Relaxed point defects in Y5Zr3N8 (R-3m)

Each is one defect in a periodic cell, named by the atoms that it adds and removes. Nearby atoms may have rearranged, and its site needn't be the most stable one. Unless it was free, the lattice is the bulk crystal's, which may come from another functional.

One interstitial N atom (N33Y20Zr12), relaxed in r2SCAN with the lattice free:
65
Lattice="6.8287 3.9425 -5.6059 0.0005 7.7429 5.5066 6.7079 -3.872 5.508" pbc="T T T"
Y 6.8 2.009 -2.828
Y 10.169 2.029 -2.842
Y 8.503 4.913 -2.845
N 5.026 1.031 -1.367
N 8.506 1.058 -1.364
N 11.79 1.073 -1.393
N 10.168 3.892 -1.39
N 5.205 6.838 -1.427
N 8.449 6.87 -1.392
N 6.809 9.696 -1.385
N 1.719 1.042 -1.268
N 3.397 3.859 -1.343
N 6.783 3.927 -1.341
Zr 5.256 8.842 -0.178
Zr 10.164 0.084 -0.096
Y 13.524 0.113 -0.07
Zr 8.457 2.961 -0.065
Zr 11.839 2.991 -0.105
Zr 6.812 5.869 -0.095
Y 10.169 5.873 -0.107
Zr 8.538 8.766 -0.062
Zr 3.36 0.023 0.005
Y 6.756 0.039 -0.047
Zr 5.076 2.947 -0.049
N 6.761 2.038 1.246
N 10.13 1.995 1.209
N 8.413 4.868 1.231
N 6.845 7.811 1.188
N 3.38 1.965 1.25
N 5.12 4.878 1.253
Y 13.526 3.915 2.632
Y 11.81 6.876 2.624
Y 6.707 -1.908 2.744
Y 5.053 0.997 2.726
Y 8.436 1.01 2.71
Y 11.811 1.025 2.686
Y 3.365 3.883 2.737
Y 6.755 3.916 2.709
Y 10.152 3.943 2.667
Y 5.044 6.825 2.698
Y 8.462 6.84 2.679
N 10.148 5.932 4.089
N 6.729 0.028 4.201
N 5.096 2.954 4.181
N 8.401 2.993 4.184
N 3.366 5.809 4.244
N 6.757 5.787 4.173
Zr 8.407 -0.94 5.482
Zr 6.692 1.938 5.488
Y 10.107 2.008 5.49
Zr 5.036 4.859 5.49
Zr 8.421 4.861 5.487
N 10.539 4.213 6.408
N 6.653 3.901 6.747
N 11.804 6.879 6.729
N 6.695 -1.87 6.804
N 8.324 0.912 6.773
N 5.065 0.951 6.805
N 3.338 3.936 6.805
N 1.721 6.759 6.813
N 5.003 6.776 6.781
N 8.492 6.759 6.751
N 9.605 3.691 7.159
Y 10.106 5.814 8.195
Y 8.236 2.832 8.379
